Relaxed structures from a DFT study of gaseous SnMeF2; name: difluoro(methyl)tin

They can include metastable forms and fragments. An ion may have rearranged or come apart. Learned potentials proposed many of the starting structures.

The neutral form of SnMeF2 (1 C, 2 F, 3 H and 1 Sn atoms, doublet), relaxed in ωB97X-D3(BJ):
7
pbc="F F F"
Sn -0.736 -0.78 0.693
C 0.743 0.646 0.019
H 0.589 1.592 0.534
H 1.736 0.245 0.213
H 0.558 0.744 -1.052
F -2.417 -0.114 0.018
F -0.475 -2.332 -0.423

The cation of SnMeF2 (1 C, 2 F, 3 H and 1 Sn atoms, charge +1, singlet), relaxed in ωB97X-D3(BJ):
7
pbc="F F F"
Sn 0.826 -0.044 0.581
C -0.887 0.045 -0.628
H -1.728 0.22 0.044
H -0.738 0.884 -1.31
H -0.953 -0.909 -1.151
F 2.127 -1.369 0.584
F 1.352 1.174 1.881

The anion of SnMeF2 (1 C, 2 F, 3 H and 1 Sn atoms, charge -1, singlet), relaxed in ωB97X-D3(BJ):
7
pbc="F F F"
Sn -0.787 -0.874 0.852
C 0.678 0.585 0.077
H 0.562 1.559 0.566
H 1.704 0.233 0.237
H 0.506 0.703 -0.997
F -2.313 0.008 -0.138
F -0.351 -2.214 -0.597
